Relaxed structures from a DFT study of a free-standing (100) film of 6 cation layers cut from β (C2/m) Ga2O3; indexed on a 12.2 × 3.0 × 5.8 Å cell, bare

They can include metastable forms, forms that only their symmetry keeps from distorting, and reference structures, such as a clean host or a free molecule. Many lattices were held, and may come from another functional. Learned potentials proposed many of the starting structures, and made any amorphous part.

A film (12 Ga and 18 O atoms), relaxed in r2SCAN+rVV10:
30
Lattice="3.0421 0 0 0 5.8131 0 0 0 29.9" pbc="T T F"
O 1.508 1.637 6.98
O 1.509 4.147 6.996
Ga 3.031 2.89 7.25
Ga 1.508 5.803 7.861
O 3.029 5.811 8.926
O 3.029 2.867 9.146
Ga 1.508 2.898 10.17
Ga 3.028 5.719 10.876
O 1.507 4.516 11.018
O 1.506 1.276 11.072
O 3.027 0.118 12.904
O 3.026 2.715 12.964
Ga 1.506 1.493 13.079
Ga 3.025 4.325 13.851
O 1.504 4.357 14.891
O 1.504 1.383 15.007
Ga 3.026 1.417 16.047
Ga 1.504 4.25 16.819
O 3.025 3.026 16.935
O 3.024 5.623 16.995
O 1.503 4.462 18.826
O 1.503 1.221 18.882
Ga 3.024 0.018 19.024
Ga 1.503 2.839 19.729
O 3.024 2.872 20.753
O 3.025 5.74 20.974
Ga 1.504 5.751 22.039
Ga 3.025 2.851 22.65
O 1.504 1.594 22.903
O 1.504 4.103 22.92
